Relaxed surfaces of BaTiO3 (P63/mmc)

Miller indices refer to the conventional cell with roughly a = 5.7 Å, c = 14.0 Å. A slab's termination, or an adsorbate's site, needn't be the most stable one. Unless it was free, the lattice is the bulk crystal's, which may come from another functional.

A (11-26) slab with NH3 added as an adsorbate (30 Ba, 3 H, 1 N, 90 O and 30 Ti atoms), relaxed in r2SCAN with the first 36 atoms held:
154
Lattice="9.9191 0 0 0 22.1334 0 0 0 24.8263" pbc="T T F"
O 0.335 21.704 5.835
O 4.397 9.983 5.916
Ba 9.866 2.288 6.655
O 3.839 6.832 6.73
Ba 6.777 10.022 6.771
Ba 7.938 21.026 6.798
O 4.932 2.182 6.947
O 8.203 12.639 7.054
O 7.498 1.386 7.204
O 0.83 19.126 7.221
Ti 3.505 10.57 7.277
O 9.37 15.787 7.26
Ti 1.242 21.378 7.3
O 2.165 0.879 7.504
O 5.84 4.696 7.523
O 0.851 4.602 7.646
O 9.152 8.627 7.588
O 2.473 12.101 7.569
O 5.728 19.643 7.62
Ti 6.384 2.82 7.671
Ti 5.167 6.387 7.71
O 4.045 15.881 7.728
Ti 9.781 17.648 7.722
Ti 8.293 14.232 7.793
O 6.507 7.628 8.202
Ba 1.892 14.614 8.233
Ba 3.195 3.602 8.287
Ba 1.659 7.234 8.312
O 4.864 11.062 8.411
O 8.294 18.36 8.366
Ba 4.801 22.104 8.425
O 8.307 3.623 8.481
Ba 0.06 10.968 8.476
O 6.708 14.728 8.496
O 9.894 21.944 8.466
Ba 3.321 18.529 8.587
O 2.597 9.618 8.596
Ti 8.327 7.928 8.981
Ti 9.805 4.378 9.134
Ti 4.987 15.597 9.139
Ti 6.467 19.122 9.143
O 2.374 21.021 9.066
O 0.817 17.203 9.234
O 4.24 6.178 9.325
O 9.084 6.234 9.266
O 0.789 2.443 9.362
O 7.512 9.969 9.365
O 9.184 13.717 9.353
O 5.781 17.283 9.416
Ti 1.654 0.761 9.527
O 5.871 2.453 9.453
Ti 3.392 12.051 9.476
O 4.177 13.661 9.508
O 7.339 20.865 9.486
Ba 6.603 12.428 10.084
Ba 8.277 1.294 10.184
O 3.316 1.404 10.196
O 1.696 5.072 10.224
Ba 4.939 8.803 10.222
O 9.724 8.837 10.207
O 1.655 12.469 10.216
O 3.344 16.117 10.28
O 5.102 19.825 10.268
Ba 6.65 5.192 10.407
Ba 9.912 19.854 10.426
Ba 8.246 16.386 10.5
Ti 3.246 5.739 11.005
O 7.485 7.88 10.98
O 4.021 11.303 10.993
O 0.875 0.242 11.131
O 4.207 3.956 11.074
O 2.592 7.52 11.135
Ti 8.162 9.654 11.09
O 9.1 11.466 11.101
Ti 0.02 13.236 11.128
Ti 4.98 2.134 11.162
O 9.064 4.063 11.184
O 0.842 14.931 11.222
Ti 1.776 16.828 11.186
O 7.381 18.896 11.191
O 5.733 0.384 11.256
O 5.962 15.126 11.311
O 2.451 18.562 11.287
Ti 6.71 20.624 11.412
Ba 1.731 10.025 11.686
Ba 0.04 6.575 11.883
Ba 3.302 21.212 11.938
O 6.624 10.301 12.028
O 6.633 2.925 12.137
Ba 1.648 2.996 12.12
O 4.879 6.611 12.056
Ba 3.338 14.01 12.139
O 8.308 13.951 12.09
O 0.224 17.552 12.107
Ba 5.008 17.652 12.103
O 8.241 21.356 12.173
Ti 8.286 3.547 12.797
O 5.771 12.727 12.765
Ti 6.552 14.319 12.827
O 4.072 1.917 12.88
O 2.663 5.56 12.87
O 4.197 9.154 12.871
O 2.438 16.474 12.934
O 9.154 1.884 12.966
O 9.135 9.24 13.02
O 0.776 12.676 12.951
O 5.667 20.236 13.006
O 0.858 20.2 13.096
O 7.599 5.458 13.22
Ti 3.536 7.36 13.17
Ti 4.983 10.842 13.178
Ti 0.149 22.087 13.217
Ti 1.669 18.499 13.389
Ba 6.695 7.932 13.676
O 1.645 0.75 13.809
O 0.101 4.566 13.82
O 1.682 8.069 13.836
O 3.274 11.679 13.773
Ba 9.822 15.465 13.846
Ba 5.169 4.371 13.889
Ba 8.167 11.728 13.937
O 5.122 15.349 13.871
O 7.352 16.999 13.974
O 3.428 18.873 14.027
Ba 6.729 0.702 14.11
Ba 8.377 19.333 14.268
Ti 0.189 8.79 14.476
Ti 1.671 12.15 14.471
Ti 3.52 1.568 14.636
O 5.926 10.521 14.576
O 4.261 6.855 14.712
O 7.439 14.351 14.675
O 4.003 21.771 14.75
O 9.16 21.939 14.743
O 7.817 3.516 14.807
O 0.881 17.817 14.831
Ti 4.792 20.165 14.773
Ti 8.76 5.164 14.97
O 9.139 7.313 15.033
O 0.587 10.615 15.028
Ti 6.423 15.907 15.049
O 2.429 2.978 15.141
O 1.756 13.737 15.256
O 4.985 2.135 15.39
Ba 2.022 5.497 15.494
Ba 3.089 16.156 15.48
O 6.343 20.339 15.552
Ba 0.053 2.169 15.681
O 5.428 16.589 16.354
O 9.641 4.808 16.456
N 4.233 19.233 16.744
H 4.732 18.325 16.757
H 3.254 19.106 16.972
H 4.657 19.81 17.46

A (11-26) slab with NH3 added as an adsorbate (30 Ba, 3 H, 1 N, 90 O and 30 Ti atoms), relaxed in r2SCAN with the first 36 atoms held:
154
Lattice="9.9191 0 0 0 22.1334 0 0 0 24.8263" pbc="T T F"
O 0.335 21.704 5.835
O 4.397 9.983 5.916
Ba 9.866 2.288 6.655
O 3.839 6.832 6.73
Ba 6.777 10.022 6.771
Ba 7.938 21.026 6.798
O 4.932 2.182 6.947
O 8.203 12.639 7.054
O 7.498 1.386 7.204
O 0.83 19.126 7.221
Ti 3.505 10.57 7.277
O 9.37 15.787 7.26
Ti 1.242 21.378 7.3
O 2.165 0.879 7.504
O 5.84 4.696 7.523
O 0.851 4.602 7.646
O 9.152 8.627 7.588
O 2.473 12.101 7.569
O 5.728 19.643 7.62
Ti 6.384 2.82 7.671
Ti 5.167 6.387 7.71
O 4.045 15.881 7.728
Ti 9.781 17.648 7.722
Ti 8.293 14.232 7.793
O 6.507 7.628 8.202
Ba 1.892 14.614 8.233
Ba 3.195 3.602 8.287
Ba 1.659 7.234 8.312
O 4.864 11.062 8.411
O 8.294 18.36 8.366
Ba 4.801 22.104 8.425
O 8.307 3.623 8.481
Ba 0.06 10.968 8.476
O 6.708 14.728 8.496
O 9.894 21.944 8.466
Ba 3.321 18.529 8.587
O 2.596 9.615 8.592
Ti 8.328 7.93 8.981
Ti 9.804 4.387 9.134
Ti 4.996 15.584 9.132
Ti 6.462 19.098 9.141
O 2.376 21.018 9.066
O 0.817 17.209 9.234
O 4.237 6.167 9.323
O 9.084 6.232 9.266
O 9.19 13.721 9.344
O 0.787 2.44 9.359
O 7.514 9.966 9.36
O 5.779 17.285 9.41
Ti 1.641 0.764 9.523
O 5.868 2.443 9.453
Ti 3.39 12.056 9.478
O 4.179 13.668 9.509
O 7.336 20.875 9.486
Ba 6.604 12.421 10.072
Ba 8.28 1.32 10.186
O 3.315 1.399 10.196
O 1.691 5.06 10.228
Ba 4.936 8.803 10.219
O 9.724 8.834 10.203
O 1.658 12.472 10.212
O 3.356 16.124 10.289
O 5.107 19.822 10.278
Ba 6.648 5.204 10.41
Ba 9.915 19.844 10.43
Ba 8.273 16.38 10.512
Ti 3.234 5.754 11.008
O 7.485 7.877 10.974
O 4.019 11.301 10.988
O 0.872 0.238 11.126
O 4.204 3.939 11.069
O 2.575 7.515 11.114
Ti 8.162 9.655 11.088
O 9.103 11.464 11.092
Ti 0.019 13.24 11.133
Ti 4.954 2.153 11.15
O 9.059 4.058 11.181
O 0.849 14.938 11.217
Ti 1.814 16.819 11.2
O 7.38 18.898 11.173
O 5.73 0.373 11.273
O 5.972 15.137 11.286
O 2.467 18.564 11.297
Ti 6.735 20.646 11.364
Ba 1.726 10.033 11.687
Ba 0.037 6.578 11.89
Ba 3.272 21.227 11.903
O 4.865 6.612 12.045
O 6.623 10.295 12.017
O 6.619 2.93 12.148
Ba 1.629 2.991 12.14
O 8.315 13.954 12.057
O 0.24 17.567 12.127
Ba 5.022 17.627 12.107
O 8.246 21.374 12.146
Ba 3.334 14.004 12.17
O 5.764 12.722 12.727
Ti 8.281 3.575 12.803
Ti 6.552 14.309 12.8
O 4.055 1.907 12.881
O 2.668 5.56 12.874
O 4.187 9.155 12.851
O 0.774 12.675 12.948
O 2.438 16.474 12.946
O 9.123 1.891 12.982
O 9.135 9.234 13.016
O 0.803 20.189 13.112
O 5.729 20.245 13.051
O 7.6 5.465 13.199
Ti 3.522 7.366 13.18
Ti 4.974 10.841 13.162
Ti 0.094 22.058 13.23
Ti 1.559 18.477 13.394
Ba 6.688 7.937 13.67
O 1.602 0.706 13.808
O 0.094 4.556 13.817
O 1.68 8.075 13.823
O 3.27 11.677 13.764
O 5.163 15.349 13.845
Ba 5.156 4.4 13.886
Ba 8.162 11.713 13.937
Ba 9.84 15.442 13.883
Ba 6.68 0.79 14.001
O 7.431 16.948 14.09
O 3.388 18.82 14.123
Ba 8.245 19.315 14.428
Ti 0.188 8.788 14.475
Ti 1.671 12.151 14.475
Ti 3.492 1.53 14.629
O 5.914 10.519 14.561
O 7.459 14.243 14.632
Ti 4.712 20.099 14.626
O 4.278 6.887 14.701
O 4.013 21.783 14.74
O 9.062 21.923 14.743
O 7.793 3.552 14.819
O 0.796 17.82 14.835
Ti 8.784 5.183 14.98
O 9.127 7.31 15.028
O 0.585 10.608 15.027
O 2.372 2.901 15.149
Ti 6.468 15.782 15.089
O 1.766 13.739 15.243
O 4.953 2.152 15.404
Ba 2.099 5.444 15.583
Ba 3.179 16.264 15.564
Ba 0.003 2.152 15.689
O 5.964 19.754 15.739
O 9.653 4.803 16.462
O 5.489 16.224 16.464
H 4.547 3.427 16.725
N 4.268 4.279 17.24
H 5.12 4.716 17.576
H 3.799 3.943 18.076

A (11-26) slab with NH3 added as an adsorbate (30 Ba, 3 H, 1 N, 90 O and 30 Ti atoms), relaxed in r2SCAN with the first 36 atoms held:
154
Lattice="9.9191 0 0 0 22.1334 0 0 0 24.8263" pbc="T T F"
O 0.335 21.704 5.835
O 4.397 9.983 5.916
Ba 9.866 2.288 6.655
O 3.839 6.832 6.73
Ba 6.777 10.022 6.771
Ba 7.938 21.026 6.798
O 4.932 2.182 6.947
O 8.203 12.639 7.054
O 7.498 1.386 7.204
O 0.83 19.126 7.221
Ti 3.505 10.57 7.277
O 9.37 15.787 7.26
Ti 1.242 21.378 7.3
O 2.165 0.879 7.504
O 5.84 4.696 7.523
O 0.851 4.602 7.646
O 9.152 8.627 7.588
O 2.473 12.101 7.569
O 5.728 19.643 7.62
Ti 6.384 2.82 7.671
Ti 5.167 6.387 7.71
O 4.045 15.881 7.728
Ti 9.781 17.648 7.722
Ti 8.293 14.232 7.793
O 6.507 7.628 8.202
Ba 1.892 14.614 8.233
Ba 3.195 3.602 8.287
Ba 1.659 7.234 8.312
O 4.864 11.062 8.411
O 8.294 18.36 8.366
Ba 4.801 22.104 8.425
O 8.307 3.623 8.481
Ba 0.06 10.968 8.476
O 6.708 14.728 8.496
O 9.894 21.944 8.466
Ba 3.321 18.529 8.587
O 2.598 9.61 8.587
Ti 8.327 7.937 8.986
Ti 9.8 4.391 9.133
Ti 4.997 15.584 9.131
Ti 6.463 19.094 9.136
O 2.378 21.017 9.062
O 0.82 17.215 9.231
O 4.234 6.181 9.328
O 9.083 6.236 9.268
O 9.189 13.717 9.339
O 0.79 2.44 9.357
O 5.867 2.445 9.449
O 7.522 9.961 9.372
O 5.783 17.284 9.407
Ti 1.642 0.764 9.52
Ti 3.387 12.051 9.481
O 4.178 13.665 9.511
O 7.339 20.869 9.486
Ba 6.608 12.418 10.07
Ba 8.279 1.309 10.176
O 3.315 1.402 10.189
O 1.692 5.071 10.226
Ba 4.933 8.808 10.227
O 9.73 8.838 10.218
O 1.654 12.47 10.207
O 3.361 16.131 10.286
O 5.111 19.819 10.279
Ba 6.649 5.198 10.404
Ba 0 19.843 10.429
Ba 8.275 16.376 10.507
Ti 3.233 5.739 11.01
O 7.492 7.875 10.985
O 4.01 11.292 10.99
O 0.877 0.237 11.124
O 4.204 3.951 11.069
Ti 8.175 9.656 11.106
O 9.103 11.468 11.112
Ti 0.034 13.254 11.129
Ti 4.958 2.136 11.152
O 9.068 4.045 11.168
O 2.58 7.517 11.164
O 0.854 14.956 11.185
Ti 1.814 16.823 11.194
O 7.382 18.892 11.178
O 5.723 0.373 11.262
O 5.974 15.14 11.286
O 2.468 18.57 11.292
Ti 6.74 20.632 11.364
Ba 1.712 10.041 11.744
Ba 0.028 6.589 11.905
Ba 3.273 21.225 11.904
O 6.614 10.288 12.018
O 6.624 2.904 12.131
Ba 1.631 2.973 12.122
O 4.873 6.614 12.063
O 8.323 13.97 12.052
O 0.242 17.571 12.123
Ba 5.022 17.627 12.108
O 8.245 21.369 12.144
Ba 3.351 14.018 12.155
O 5.778 12.722 12.717
Ti 8.282 3.557 12.781
Ti 6.561 14.31 12.799
O 4.048 1.903 12.868
O 2.666 5.542 12.875
O 4.178 9.156 12.89
O 0.807 12.74 12.921
O 2.439 16.479 12.94
O 9.13 1.871 12.968
O 9.134 9.256 13.069
O 0.81 20.193 13.109
O 5.73 20.249 13.051
O 7.586 5.416 13.157
Ti 3.535 7.36 13.179
Ti 4.99 10.846 13.177
Ti 0.099 22.066 13.23
Ti 1.562 18.481 13.39
Ba 6.702 7.93 13.647
O 1.601 0.717 13.811
O 0.101 4.539 13.809
O 3.302 11.711 13.767
O 5.17 15.353 13.843
Ba 5.176 4.377 13.869
O 1.663 8.043 13.896
Ba 8.198 11.717 13.9
Ba 9.842 15.451 13.882
Ba 6.692 0.776 14.001
O 7.437 16.953 14.112
O 3.39 18.828 14.117
Ba 8.254 19.316 14.43
Ti 1.693 12.199 14.456
Ti 3.519 1.538 14.642
Ti 0.188 8.75 14.561
O 5.937 10.525 14.572
O 7.465 14.244 14.63
Ti 4.714 20.103 14.626
O 4.252 6.849 14.724
O 9.07 21.926 14.747
O 7.805 3.529 14.807
O 0.8 17.828 14.833
O 4.027 21.793 14.751
O 9.047 7.218 14.885
Ti 8.766 5.173 14.95
O 0.625 10.691 14.951
Ti 6.471 15.777 15.094
O 2.384 2.91 15.179
O 1.762 13.781 15.257
O 4.981 2.171 15.354
Ba 2.059 5.4 15.464
Ba 3.181 16.261 15.558
Ba 0.01 2.141 15.688
O 5.962 19.744 15.739
O 9.656 4.885 16.453
O 5.491 16.193 16.477
N 0.466 8.667 16.83
H 1.422 8.872 17.102
H 0.175 7.77 17.212
H 9.814 9.39 17.255

A (11-26) slab with NH3 added as an adsorbate (30 Ba, 3 H, 1 N, 90 O and 30 Ti atoms), relaxed in r2SCAN with the first 36 atoms held:
154
Lattice="9.9191 0 0 0 22.1334 0 0 0 24.8263" pbc="T T F"
O 0.335 21.704 5.835
O 4.397 9.983 5.916
Ba 9.866 2.288 6.655
O 3.839 6.832 6.73
Ba 6.777 10.022 6.771
Ba 7.938 21.026 6.798
O 4.932 2.182 6.947
O 8.203 12.639 7.054
O 7.498 1.386 7.204
O 0.83 19.126 7.221
Ti 3.505 10.57 7.277
O 9.37 15.787 7.26
Ti 1.242 21.378 7.3
O 2.165 0.879 7.504
O 5.84 4.696 7.523
O 0.851 4.602 7.646
O 9.152 8.627 7.588
O 2.473 12.101 7.569
O 5.728 19.643 7.62
Ti 6.384 2.82 7.671
Ti 5.167 6.387 7.71
O 4.045 15.881 7.728
Ti 9.781 17.648 7.722
Ti 8.293 14.232 7.793
O 6.507 7.628 8.202
Ba 1.892 14.614 8.233
Ba 3.195 3.602 8.287
Ba 1.659 7.234 8.312
O 4.864 11.062 8.411
O 8.294 18.36 8.366
Ba 4.801 22.104 8.425
O 8.307 3.623 8.481
Ba 0.06 10.968 8.476
O 6.708 14.728 8.496
O 9.894 21.944 8.466
Ba 3.321 18.529 8.587
O 2.601 9.604 8.59
Ti 8.321 7.933 8.979
Ti 9.804 4.388 9.132
Ti 5.015 15.57 9.115
Ti 6.476 19.089 9.126
O 2.387 21.019 9.06
O 0.803 17.194 9.224
O 4.237 6.165 9.325
O 9.081 6.235 9.268
O 9.187 13.746 9.336
O 0.785 2.444 9.352
O 7.508 9.968 9.367
O 5.792 17.288 9.397
Ti 1.639 0.775 9.514
O 5.868 2.445 9.45
Ti 3.406 12.065 9.482
O 4.186 13.684 9.514
O 7.357 20.839 9.49
Ba 6.627 12.46 10.117
Ba 8.28 1.324 10.178
O 3.317 1.414 10.178
O 1.692 5.057 10.226
Ba 4.936 8.81 10.211
O 9.72 8.841 10.207
O 1.685 12.451 10.236
O 3.366 16.138 10.278
O 5.132 19.817 10.309
Ba 6.645 5.198 10.405
Ba 9.916 19.836 10.396
Ba 8.329 16.306 10.475
Ti 3.233 5.74 11.012
O 7.472 7.887 10.975
O 4.076 11.31 10.98
O 0.893 0.247 11.117
Ti 4.946 2.134 11.149
O 4.205 3.935 11.085
O 2.577 7.508 11.136
Ti 8.173 9.66 11.084
O 9.091 11.47 11.1
O 9.067 4.049 11.175
O 0.913 14.929 11.218
Ti 1.828 16.755 11.199
O 2.376 18.556 11.213
O 5.719 0.365 11.254
Ti 0.071 13.209 11.267
O 5.983 15.138 11.3
O 7.403 18.884 11.254
Ti 6.772 20.635 11.375
Ba 1.74 10.053 11.698
Ba 0.035 6.576 11.877
Ba 3.252 21.231 11.871
Ba 4.976 17.641 11.992
O 6.63 2.92 12.138
O 4.867 6.61 12.051
O 6.631 10.324 12.05
O 8.359 14.016 12.089
O 8.261 21.437 12.085
Ba 1.635 2.965 12.151
Ba 3.358 13.994 12.212
O 0.212 17.503 12.195
Ti 8.287 3.578 12.794
O 5.769 12.814 12.821
O 4.049 1.854 12.875
O 2.668 5.541 12.87
O 4.189 9.155 12.854
Ti 6.624 14.393 12.856
O 2.536 16.514 12.923
O 9.134 1.892 13.001
O 9.125 9.195 12.996
O 0.778 12.628 12.956
Ti 4.992 10.868 13.126
O 0.699 20.183 13.05
O 7.595 5.453 13.183
Ti 3.524 7.375 13.17
O 5.888 20.312 13.175
Ti 0.068 22.039 13.235
Ti 1.512 18.494 13.293
O 3.274 11.689 13.623
Ba 6.68 7.934 13.656
O 1.591 0.657 13.83
O 0.092 4.574 13.811
O 1.673 8.034 13.843
O 3.346 19.08 13.797
Ba 5.162 4.395 13.859
O 5.691 15.805 13.865
Ba 6.691 0.821 13.96
Ba 8.175 11.702 13.961
Ba 0.118 15.423 14.131
Ba 8.287 19.187 14.438
Ti 0.161 8.746 14.463
O 5.819 10.554 14.606
Ti 1.772 12.022 14.611
Ti 4.661 20.102 14.565
Ti 3.53 1.534 14.669
O 4.253 6.872 14.711
O 7.57 14.152 14.653
O 9.015 21.86 14.74
O 7.801 3.542 14.811
O 1.01 17.906 14.855
O 4.093 21.81 14.92
Ti 8.765 5.17 14.984
O 9.086 7.279 15.033
O 0.529 10.522 15.044
O 2.372 2.904 15.153
O 4.981 2.22 15.348
O 1.741 13.611 15.281
O 8.09 16.857 15.274
Ti 6.768 15.666 15.416
Ba 2.045 5.427 15.486
Ba 0.004 2.124 15.69
Ba 3.667 16.965 15.657
O 5.392 19.047 15.727
H 3.923 10.874 15.937
N 3.068 11.27 16.33
O 9.664 4.789 16.449
O 5.568 15.754 16.684
H 2.643 10.58 16.935
H 3.337 12.068 16.895

A (11-26) slab with NH3 added as an adsorbate (30 Ba, 3 H, 1 N, 90 O and 30 Ti atoms), relaxed in r2SCAN with the first 36 atoms held:
154
Lattice="9.9191 0 0 0 22.1334 0 0 0 24.8263" pbc="T T F"
O 0.335 21.704 5.835
O 4.397 9.983 5.916
Ba 9.866 2.288 6.655
O 3.839 6.832 6.73
Ba 6.777 10.022 6.771
Ba 7.938 21.026 6.798
O 4.932 2.182 6.947
O 8.203 12.639 7.054
O 7.498 1.386 7.204
O 0.83 19.126 7.221
Ti 3.505 10.57 7.277
O 9.37 15.787 7.26
Ti 1.242 21.378 7.3
O 2.165 0.879 7.504
O 5.84 4.696 7.523
O 0.851 4.602 7.646
O 9.152 8.627 7.588
O 2.473 12.101 7.569
O 5.728 19.643 7.62
Ti 6.384 2.82 7.671
Ti 5.167 6.387 7.71
O 4.045 15.881 7.728
Ti 9.781 17.648 7.722
Ti 8.293 14.232 7.793
O 6.507 7.628 8.202
Ba 1.892 14.614 8.233
Ba 3.195 3.602 8.287
Ba 1.659 7.234 8.312
O 4.864 11.062 8.411
O 8.294 18.36 8.366
Ba 4.801 22.104 8.425
O 8.307 3.623 8.481
Ba 0.06 10.968 8.476
O 6.708 14.728 8.496
O 9.894 21.944 8.466
Ba 3.321 18.529 8.587
O 2.596 9.607 8.584
Ti 8.321 7.926 8.975
Ti 9.803 4.386 9.132
Ti 5.003 15.582 9.127
Ti 6.465 19.094 9.136
O 2.377 21.019 9.066
O 0.818 17.211 9.235
O 4.236 6.174 9.324
O 9.082 6.233 9.261
O 9.188 13.729 9.339
O 0.786 2.441 9.36
O 7.506 9.962 9.363
O 5.781 17.287 9.405
Ti 1.64 0.765 9.522
O 5.867 2.448 9.451
Ti 3.396 12.059 9.48
O 4.183 13.672 9.515
O 7.341 20.867 9.489
Ba 6.623 12.43 10.062
Ba 8.277 1.314 10.181
O 3.315 1.404 10.19
O 1.69 5.065 10.224
Ba 4.931 8.799 10.21
O 9.72 8.836 10.205
O 1.668 12.461 10.233
O 3.355 16.134 10.287
O 5.113 19.822 10.281
Ba 6.644 5.198 10.407
Ba 9.916 19.842 10.431
Ba 8.29 16.348 10.492
Ti 3.234 5.743 11.007
O 7.478 7.873 10.968
O 4.043 11.281 10.969
O 0.878 0.241 11.127
O 4.201 3.948 11.067
O 2.577 7.513 11.135
Ti 8.172 9.648 11.081
O 9.087 11.456 11.097
Ti 4.951 2.141 11.151
O 9.058 4.065 11.179
Ti 0.05 13.219 11.209
O 0.855 14.939 11.228
Ti 1.815 16.82 11.194
O 7.383 18.891 11.186
O 5.727 0.381 11.266
O 5.983 15.157 11.287
O 2.462 18.572 11.29
Ti 6.744 20.631 11.367
Ba 1.727 10.053 11.707
Ba 0.033 6.581 11.879
Ba 3.274 21.23 11.904
O 6.619 10.283 12.048
O 6.621 2.931 12.143
Ba 1.63 2.986 12.135
O 4.865 6.611 12.056
O 8.316 13.963 12.069
O 0.241 17.572 12.132
Ba 5.016 17.632 12.094
O 8.247 21.378 12.143
Ba 3.327 14.019 12.184
O 5.762 12.734 12.699
Ti 8.28 3.57 12.796
Ti 6.556 14.315 12.797
O 4.047 1.906 12.869
O 2.66 5.55 12.87
O 4.178 9.151 12.859
O 2.446 16.493 12.942
O 9.126 1.895 12.972
O 9.121 9.209 12.996
O 0.749 12.662 12.968
Ti 4.981 10.85 13.108
O 0.806 20.201 13.111
O 5.736 20.256 13.057
O 7.588 5.468 13.205
Ti 3.517 7.366 13.172
Ti 0.099 22.065 13.234
Ti 1.553 18.483 13.383
O 3.247 11.699 13.62
Ba 6.681 7.931 13.659
O 1.595 0.726 13.819
O 0.087 4.579 13.816
O 1.671 8.054 13.846
O 5.197 15.386 13.844
Ba 5.155 4.388 13.878
Ba 8.175 11.707 13.922
Ba 9.846 15.448 13.896
Ba 6.687 0.788 13.997
O 3.391 18.835 14.114
O 7.503 16.937 14.225
Ti 0.165 8.78 14.466
Ba 8.25 19.32 14.453
Ti 3.515 1.551 14.642
O 5.809 10.592 14.597
Ti 1.765 12.131 14.564
O 7.454 14.209 14.641
Ti 4.71 20.11 14.625
O 4.247 6.872 14.717
O 9.065 21.934 14.747
O 7.8 3.538 14.807
O 0.811 17.835 14.838
O 4.023 21.799 14.75
Ti 8.752 5.179 14.975
O 9.097 7.312 15.039
O 0.541 10.582 15.012
Ti 6.487 15.748 15.13
O 2.391 2.946 15.153
O 1.847 13.789 15.17
O 4.979 2.174 15.357
Ba 2.024 5.456 15.491
Ba 3.208 16.33 15.543
Ba 0.018 2.155 15.695
O 5.943 19.729 15.747
H 3.908 11.082 15.957
N 2.997 11.345 16.336
O 9.64 4.813 16.453
O 5.489 16.133 16.512
H 2.584 10.52 16.754
H 3.15 12.026 17.069

A (11-26) slab (30 Ba, 90 O and 30 Ti atoms), relaxed in r2SCAN with the first 36 atoms held:
150
Lattice="9.9191 0 0 0 22.1334 0 0 0 24.8263" pbc="T T F"
O 0.335 21.704 5.835
O 4.397 9.983 5.916
Ba 9.866 2.288 6.655
O 3.839 6.832 6.73
Ba 6.777 10.022 6.771
Ba 7.938 21.026 6.798
O 4.932 2.182 6.947
O 8.203 12.639 7.054
O 7.498 1.386 7.204
O 0.83 19.126 7.221
Ti 3.505 10.57 7.277
O 9.37 15.787 7.26
Ti 1.242 21.378 7.3
O 2.165 0.879 7.504
O 5.84 4.696 7.523
O 0.851 4.602 7.646
O 9.152 8.627 7.588
O 2.473 12.101 7.569
O 5.728 19.643 7.62
Ti 6.384 2.82 7.671
Ti 5.167 6.387 7.71
O 4.045 15.881 7.728
Ti 9.781 17.648 7.722
Ti 8.293 14.232 7.793
O 6.507 7.628 8.202
Ba 1.892 14.614 8.233
Ba 3.195 3.602 8.287
Ba 1.659 7.234 8.312
O 4.864 11.062 8.411
O 8.294 18.36 8.366
Ba 4.801 22.104 8.425
O 8.307 3.623 8.481
Ba 0.06 10.968 8.476
O 6.708 14.728 8.496
O 9.894 21.944 8.466
Ba 3.321 18.529 8.587
O 2.6 9.611 8.596
Ti 8.328 7.938 8.983
Ti 9.803 4.39 9.132
Ti 5.008 15.574 9.121
Ti 6.473 19.094 9.13
O 2.386 21.017 9.059
O 0.803 17.193 9.222
O 4.239 6.163 9.324
O 9.081 6.235 9.269
O 9.19 13.736 9.348
O 0.787 2.443 9.352
O 5.87 2.441 9.449
O 7.514 9.973 9.365
O 5.791 17.286 9.4
Ti 1.641 0.776 9.514
Ti 3.396 12.063 9.483
O 4.181 13.678 9.513
O 7.356 20.84 9.489
Ba 6.606 12.451 10.128
Ba 8.282 1.326 10.177
O 3.319 1.411 10.178
O 1.694 5.058 10.225
Ba 4.939 8.814 10.221
O 9.721 8.838 10.203
O 1.674 12.461 10.216
O 3.37 16.13 10.28
O 5.128 19.816 10.307
Ba 6.646 5.201 10.404
Ba 0.001 19.84 10.398
Ba 8.315 16.338 10.487
Ti 3.232 5.748 11.01
O 7.473 7.891 10.979
O 4.042 11.324 11.001
O 0.895 0.246 11.118
Ti 4.948 2.14 11.149
O 4.21 3.929 11.082
O 2.579 7.511 11.125
Ti 8.158 9.663 11.093
O 9.106 11.478 11.1
O 9.07 4.048 11.171
Ti 0.027 13.241 11.185
O 0.907 14.932 11.201
Ti 1.828 16.757 11.206
O 2.386 18.553 11.215
O 7.399 18.885 11.249
O 5.725 0.356 11.255
O 5.979 15.128 11.302
Ti 6.771 20.645 11.376
Ba 1.733 10.032 11.68
Ba 0.033 6.573 11.879
Ba 3.257 21.236 11.874
O 4.868 6.611 12.046
O 6.629 10.335 12.024
Ba 4.975 17.64 12.002
O 6.633 2.917 12.134
O 8.358 14.009 12.07
O 8.265 21.432 12.086
Ba 1.639 2.97 12.152
Ba 3.362 13.982 12.203
O 0.219 17.506 12.193
Ti 8.291 3.576 12.791
O 5.762 12.807 12.842
O 4.054 1.852 12.874
O 2.671 5.542 12.866
O 4.195 9.154 12.862
O 0.801 12.653 12.941
Ti 6.617 14.388 12.865
O 2.534 16.5 12.922
O 9.139 1.888 12.993
O 9.13 9.201 13.003
O 0.708 20.186 13.053
O 7.599 5.445 13.181
Ti 3.529 7.371 13.175
Ti 4.982 10.859 13.187
O 5.891 20.311 13.177
Ti 0.075 22.048 13.233
Ti 1.52 18.497 13.3
Ba 6.684 7.934 13.674
O 1.597 0.662 13.83
O 0.096 4.567 13.809
O 1.674 8.025 13.823
O 3.294 11.665 13.778
O 3.352 19.073 13.805
Ba 5.165 4.395 13.86
O 5.679 15.793 13.869
Ba 6.695 0.826 13.963
Ba 8.164 11.704 13.975
Ba 0.131 15.42 14.149
Ba 8.296 19.206 14.435
Ti 0.173 8.74 14.463
Ti 1.656 12.051 14.496
O 5.923 10.493 14.573
O 7.582 14.163 14.637
Ti 4.664 20.107 14.566
Ti 3.533 1.539 14.668
O 4.259 6.858 14.707
O 9.022 21.868 14.739
O 7.805 3.534 14.807
O 1.013 17.91 14.858
O 4.091 21.813 14.916
Ti 8.77 5.162 14.982
O 9.103 7.268 15.024
O 0.562 10.52 15.034
O 2.378 2.913 15.148
O 8.095 16.87 15.228
O 4.985 2.22 15.347
O 1.638 13.532 15.368
Ti 6.778 15.681 15.407
Ba 2.045 5.44 15.499
Ba 0.012 2.125 15.698
Ba 3.684 16.994 15.715
O 5.395 19.066 15.74
O 9.666 4.777 16.447
O 5.608 15.816 16.691
